Relaxed structures from a DFT study of Mo(CH3NCH2) adsorbed on Mo(321)

They can include metastable forms and reference structures, such as a clean host or a free molecule. Learned potentials proposed many of the starting structures, and made any amorphous part.

A slab (C2H5Mo67N), relaxed in rev-vdW-DF2 with the first 30 atoms held:
75
Lattice="9.9571 0 0 -1.9914 11.1768 0 0 0 25" pbc="T T F"
Mo 0 0 6
Mo 7.966 1.863 6
Mo 5.974 3.726 6
Mo 3.983 5.588 6
Mo 1.991 7.451 6
Mo 0 9.314 6
Mo 2.987 0.532 6.841
Mo 0.996 2.395 6.841
Mo 8.961 4.258 6.841
Mo 6.97 6.121 6.841
Mo 4.978 7.983 6.841
Mo 2.987 9.846 6.841
Mo 5.974 1.065 7.683
Mo 3.983 2.927 7.683
Mo 1.991 4.79 7.683
Mo 0 6.653 7.683
Mo 7.966 8.516 7.683
Mo 5.974 10.379 7.683
Mo 8.961 1.597 8.525
Mo 6.97 3.46 8.525
Mo 4.978 5.322 8.525
Mo 2.987 7.185 8.525
Mo 0.996 9.048 8.525
Mo -0.996 10.911 8.525
Mo 3.983 0.266 9.366
Mo 1.991 2.129 9.366
Mo 0 3.992 9.366
Mo 7.966 5.854 9.366
Mo 5.974 7.717 9.366
Mo 3.983 9.58 9.366
Mo 6.997 0.784 10.208
Mo 4.997 2.653 10.209
Mo 2.99 4.513 10.174
Mo 1.006 6.379 10.232
Mo -0.977 8.246 10.219
Mo 6.992 10.1 10.221
Mo 4.004 6.89 11.046
Mo 0.044 1.301 11.072
Mo 8.01 3.172 11.067
Mo 6.005 5.045 11.061
Mo 2.036 8.764 11.07
Mo 0.037 10.619 11.075
Mo 3.031 1.842 11.9
Mo 1.032 3.704 11.898
Mo -0.942 5.574 11.901
Mo 7.009 7.414 11.92
Mo 5.011 9.287 11.92
Mo 3.03 11.157 11.907
Mo 3.992 4.278 12.709
Mo 8.002 0.52 12.77
Mo 6.027 2.343 12.785
Mo 2.001 6.129 12.755
Mo 0.026 7.995 12.798
Mo 7.988 9.812 12.781
Mo 0.99 1.085 13.51
Mo 8.982 2.91 13.497
Mo 6.963 4.718 13.515
Mo 2.973 8.547 13.486
Mo 0.961 10.403 13.492
Mo 4.922 6.698 13.649
Mo 2.022 3.445 14.239
Mo -0.026 5.291 14.211
Mo 5.926 9.1 14.243
Mo 3.957 10.904 14.249
Mo 4.011 1.614 14.262
Mo 7.913 7.101 14.251
Mo 4.984 4.175 14.936
C 5.912 7.122 15.73
N 4.841 6.146 15.759
H 6.882 6.688 16.128
H 2.861 5.856 16.428
H 5.653 8.009 16.358
H 3.429 7.539 16.547
C 3.732 6.482 16.668
H 4.036 6.308 17.715

A slab (C2H5Mo67N), relaxed in rev-vdW-DF2 with the first 30 atoms held:
75
Lattice="9.9571 0 0 -1.9914 11.1768 0 0 0 25" pbc="T T F"
Mo 0 0 6
Mo 7.966 1.863 6
Mo 5.974 3.726 6
Mo 3.983 5.588 6
Mo 1.991 7.451 6
Mo 0 9.314 6
Mo 2.987 0.532 6.841
Mo 0.996 2.395 6.841
Mo 8.961 4.258 6.841
Mo 6.97 6.121 6.841
Mo 4.978 7.983 6.841
Mo 2.987 9.846 6.841
Mo 5.974 1.065 7.683
Mo 3.983 2.927 7.683
Mo 1.991 4.79 7.683
Mo 0 6.653 7.683
Mo 7.966 8.516 7.683
Mo 5.974 10.379 7.683
Mo 8.961 1.597 8.525
Mo 6.97 3.46 8.525
Mo 4.978 5.322 8.525
Mo 2.987 7.185 8.525
Mo 0.996 9.048 8.525
Mo -0.996 10.911 8.525
Mo 3.983 0.266 9.366
Mo 1.991 2.129 9.366
Mo 0 3.992 9.366
Mo 7.966 5.854 9.366
Mo 5.974 7.717 9.366
Mo 3.983 9.58 9.366
Mo 6.979 0.795 10.189
Mo 4.99 2.656 10.225
Mo 3.008 4.524 10.217
Mo 1.018 6.38 10.219
Mo -0.976 8.233 10.214
Mo 6.987 10.1 10.212
Mo 0.032 1.306 11.062
Mo 7.997 3.171 11.06
Mo 6.019 5.037 11.065
Mo 4.023 6.897 11.073
Mo 2.027 8.755 11.07
Mo 0.045 10.62 11.073
Mo 3.026 1.848 11.898
Mo 1.037 3.702 11.915
Mo -0.955 5.559 11.911
Mo 7 7.425 11.919
Mo 4.997 9.291 11.864
Mo 3.016 11.163 11.895
Mo 7.966 0.528 12.744
Mo 5.987 2.406 12.755
Mo 3.997 4.275 12.774
Mo 2.013 6.113 12.775
Mo 0.019 7.961 12.773
Mo 7.999 9.803 12.775
Mo 0.96 1.048 13.544
Mo 8.926 2.936 13.548
Mo 6.951 4.818 13.495
Mo 4.955 6.67 13.489
Mo 3.013 8.545 13.491
Mo 1 10.375 13.486
Mo 3.938 1.588 14.206
Mo 1.964 3.434 14.231
Mo -0.032 5.288 14.24
Mo 3.951 10.937 14.213
Mo 7.945 7.169 14.291
Mo 6.055 9.065 14.357
Mo 8.996 0.277 14.968
C 7.377 8.472 16.167
H -1.469 8.585 16.158
N 6.676 9.73 16.273
H 7.051 7.742 16.926
H 5.217 10.786 17.367
C 5.842 9.884 17.469
H 5.171 9.018 17.608
H 6.475 9.991 18.367

A slab (C2H5Mo67N), relaxed in rev-vdW-DF2 with the first 30 atoms held:
75
Lattice="9.9571 0 0 -1.9914 11.1768 0 0 0 25" pbc="T T F"
Mo 0 0 6
Mo 7.966 1.863 6
Mo 5.974 3.726 6
Mo 3.983 5.588 6
Mo 1.991 7.451 6
Mo 0 9.314 6
Mo 2.987 0.532 6.841
Mo 0.996 2.395 6.841
Mo 8.961 4.258 6.841
Mo 6.97 6.121 6.841
Mo 4.978 7.983 6.841
Mo 2.987 9.846 6.841
Mo 5.974 1.065 7.683
Mo 3.983 2.927 7.683
Mo 1.991 4.79 7.683
Mo 0 6.653 7.683
Mo 7.966 8.516 7.683
Mo 5.974 10.379 7.683
Mo 8.961 1.597 8.525
Mo 6.97 3.46 8.525
Mo 4.978 5.322 8.525
Mo 2.987 7.185 8.525
Mo 0.996 9.048 8.525
Mo -0.996 10.911 8.525
Mo 3.983 0.266 9.366
Mo 1.991 2.129 9.366
Mo 0 3.992 9.366
Mo 7.966 5.854 9.366
Mo 5.974 7.717 9.366
Mo 3.983 9.58 9.366
Mo 6.973 0.796 10.225
Mo 4.997 2.661 10.22
Mo 3.009 4.522 10.223
Mo 1.018 6.378 10.216
Mo -0.978 8.241 10.206
Mo 6.972 10.101 10.165
Mo 0.032 1.309 11.051
Mo 8.007 3.174 11.06
Mo 6.014 5.035 11.075
Mo 4.025 6.897 11.076
Mo 2.022 8.767 11.074
Mo 0.041 10.619 11.063
Mo 4.99 0.001 11.884
Mo 3.029 1.836 11.918
Mo 1.029 3.693 11.913
Mo -0.949 5.568 11.911
Mo 6.997 7.433 11.909
Mo 4.987 9.307 11.865
Mo 7.95 0.536 12.72
Mo 7.932 9.848 12.682
Mo 5.979 2.413 12.784
Mo 3.996 4.241 12.771
Mo 2.022 6.108 12.768
Mo 0.06 7.966 12.807
Mo 0.971 1.053 13.542
Mo 8.939 2.945 13.479
Mo 6.939 4.788 13.492
Mo 4.981 6.707 13.522
Mo 3.027 8.536 13.48
Mo 0.983 10.376 13.543
Mo 1.953 3.417 14.229
Mo -0.017 5.29 14.241
Mo 8.035 7.179 14.236
Mo 3.971 1.56 14.251
Mo 3.978 10.924 14.273
Mo 5.937 9.056 14.368
Mo -1.368 9.718 14.954
H 7.677 0.464 15.895
C 5.56 10.552 16.079
N 6.799 9.845 16.195
H 4.87 10.34 16.912
H 7.761 8.343 17.343
C 6.883 9.007 17.406
H 5.986 8.371 17.519
H 6.986 9.649 18.296

A slab (C2H5Mo67N), relaxed in rev-vdW-DF2 with the first 30 atoms held:
75
Lattice="9.9571 0 0 -1.9914 11.1768 0 0 0 25" pbc="T T F"
Mo 0 0 6
Mo 7.966 1.863 6
Mo 5.974 3.726 6
Mo 3.983 5.588 6
Mo 1.991 7.451 6
Mo 0 9.314 6
Mo 2.987 0.532 6.841
Mo 0.996 2.395 6.841
Mo 8.961 4.258 6.841
Mo 6.97 6.121 6.841
Mo 4.978 7.983 6.841
Mo 2.987 9.846 6.841
Mo 5.974 1.065 7.683
Mo 3.983 2.927 7.683
Mo 1.991 4.79 7.683
Mo 0 6.653 7.683
Mo 7.966 8.516 7.683
Mo 5.974 10.379 7.683
Mo 8.961 1.597 8.525
Mo 6.97 3.46 8.525
Mo 4.978 5.322 8.525
Mo 2.987 7.185 8.525
Mo 0.996 9.048 8.525
Mo -0.996 10.911 8.525
Mo 3.983 0.266 9.366
Mo 1.991 2.129 9.366
Mo 0 3.992 9.366
Mo 7.966 5.854 9.366
Mo 5.974 7.717 9.366
Mo 3.983 9.58 9.366
Mo 6.98 0.785 10.229
Mo 5.002 2.653 10.222
Mo 3.012 4.516 10.207
Mo 1.016 6.376 10.202
Mo -0.98 8.247 10.206
Mo 6.968 10.11 10.182
Mo 0.03 1.303 11.071
Mo 8.011 3.165 11.074
Mo 6.018 5.027 11.067
Mo 4.022 6.896 11.061
Mo 2.024 8.762 11.064
Mo 0.028 10.637 11.071
Mo 3.038 1.836 11.91
Mo 1.039 3.696 11.918
Mo -0.95 5.576 11.897
Mo 7.011 7.423 11.892
Mo 5.007 9.29 11.894
Mo 3.029 11.152 11.901
Mo 7.958 9.826 12.706
Mo 7.976 0.534 12.822
Mo 5.995 2.412 12.779
Mo 4.02 4.249 12.762
Mo 2.023 6.112 12.752
Mo 0.066 7.939 12.778
Mo 8.979 3.032 13.511
Mo 6.95 4.798 13.494
Mo 4.97 6.681 13.508
Mo 2.979 8.502 13.497
Mo 0.953 10.354 13.539
Mo 0.97 1.103 13.67
Mo 3.947 1.592 14.227
Mo 2.005 3.467 14.226
Mo 5.954 8.962 14.248
Mo 3.882 10.824 14.214
Mo -0.011 5.345 14.251
Mo 7.998 7.177 14.26
H 8.104 0.45 14.926
Mo -1.163 9.721 14.926
C 9.014 1.166 14.977
N 0.179 0.488 15.573
H 8.678 2.054 15.575
H 0.733 2.113 16.831
C 0.622 1.012 16.871
H 1.601 0.581 17.126
H -0.108 0.751 17.657
